Relaxed structures: GaAs0.5Sb0.5/In0.1875Al0.8125As on In0.25Al0.75As(001)

Each layer is strained to the substrate's lattice, and an alloy is one quasirandom cell.

Bulk In0.1875Al0.8125As, strained in its (001) plane (In0.1875Al0.8125As), relaxed in r2SCAN+rVV10:
{"group": "Pmm2", "cell": {"a": 8.161, "b": 8.161, "c": 11.417}, "sites": [["Al", "1a", 0, 0, 0.0629], ["Al", "1a", 0, 0, 0.5631], ["Al", "1b", 0, 0.5, 0.0627], ["Al", "1b", 0, 0.5, 0.5625], ["Al", "1d", 0.5, 0.5, 0.0618], ["Al", "4i", 0.2442, 0.2521, 0.3103], ["Al", "4i", 0.2446, 0.2516, 0.8147], ["As", "2e", 0.2367, 0, 0.1929], ["As", "2e", 0.2382, 0, 0.695], ["As", "2f", 0.2367, 0.5, 0.6931], ["As", "2f", 0.2486, 0.5, 0.1853], ["As", "2g", 0, 0.2499, 0.9415], ["As", "2g", 0, 0.2513, 0.4394], ["As", "2h", 0.5, 0.25, 0.4221], ["As", "2h", 0.5, 0.2618, 0.9301], ["In", "1c", 0.5, 0, 0.0624], ["In", "1c", 0.5, 0, 0.5628], ["In", "1d", 0.5, 0.5, 0.5627]]}

A superlattice of the two layers (20 Al, 38 As, 24 Ga, 4 In and 10 Sb atoms), relaxed in r2SCAN:
96
Lattice="8.1614 0 0 0 8.1614 0 0 0 35.0495" pbc="T T T"
Ga 8.09 4.056 0.716
Ga 8.156 0.021 0.776
Ga 4.163 4.084 0.785
Ga 4.085 8.161 0.807
As 2.023 0.02 2.208
As 6.136 0.011 2.201
As 6.15 4.064 2.215
Sb 2.022 4.073 2.268
Ga 6.132 2.028 3.648
Ga 6.189 6.124 3.585
Ga 1.948 6.245 3.7
Ga 2.037 1.93 3.759
As 4.118 1.989 5.114
As 8.131 2.004 5.114
As 8.115 6.163 5.113
Sb 4.105 6.148 5.167
Ga 8.152 4.082 6.466
Ga 8.072 0.006 6.575
Ga 4.079 3.947 6.579
Ga 4.191 0.111 6.693
Sb 2.014 0.036 8.147
As 6.169 0.051 8.125
Sb 1.999 4.034 8.137
Sb 6.152 4.051 8.136
Ga 6.128 6.247 9.569
Ga 6.222 1.936 9.692
Ga 2.048 6.116 9.693
Ga 1.918 2.034 9.812
Sb 4.109 1.996 11.245
Sb 4.129 6.175 11.242
Sb 8.125 6.15 11.237
As 8.11 1.989 11.256
Ga 8.051 3.969 12.687
Ga 8.157 0.09 12.82
Ga 4.219 4.083 12.769
Ga 4.078 0.009 12.935
As 6.157 4.043 14.244
Sb 2.032 4.053 14.185
As 1.998 0.044 14.294
As 6.158 0.03 14.286
Ga 6.216 6.105 15.62
Ga 6.121 2.049 15.731
Ga 1.933 6.186 15.678
Ga 2.053 1.995 15.796
As 8.151 2.122 17.145
As 8.142 6.038 17.137
Sb 4.09 6.132 17.146
As 4.101 2.027 17.197
Al 8.16 4.075 18.635
In 8.14 0.001 18.667
Al 4.1 0.087 18.697
Al 4.08 3.992 18.669
As 2.045 4.066 20.07
As 6.114 4.067 20.073
As 2.141 0.015 20.159
As 6.016 0.016 20.197
Al 2.073 2.057 21.529
Al 6.086 2.066 21.541
Al 2.093 6.105 21.499
Al 6.068 6.098 21.512
As 0.002 2.045 22.832
As 0.002 6.119 22.791
As 4.077 2.055 23.003
As 4.077 6.109 22.997
Al 4.079 0 24.421
In 0.001 4.093 24.432
Al 4.078 4.083 24.417
In -0.001 8.152 24.426
As 2.154 4.084 25.923
As 6.006 4.084 25.923
As 2.141 8.159 25.943
As 6.018 8.159 25.943
Al 2.089 2.056 27.318
Al 6.07 2.054 27.321
Al 2.09 6.107 27.322
Al 6.068 6.108 27.325
As 0.001 2.139 28.633
As 0.001 6.024 28.634
As 4.077 2.042 28.793
As 4.076 6.12 28.792
In 0.011 0.001 30.147
Al 0 4.081 30.147
Al 4.079 4.083 30.196
Al 4.072 8.159 30.19
As 2.03 4.083 31.59
As 6.13 4.084 31.586
As 6.032 8.158 31.646
As 2.131 8.158 31.684
Al 6.1 2.042 32.998
Al 2.06 2.061 33.026
Al 2.05 6.099 33.041
Al 6.113 6.12 33.012
As 4.095 2.049 34.437
As 8.147 2.025 34.369
As 4.097 6.114 34.436
As 8.148 6.132 34.41
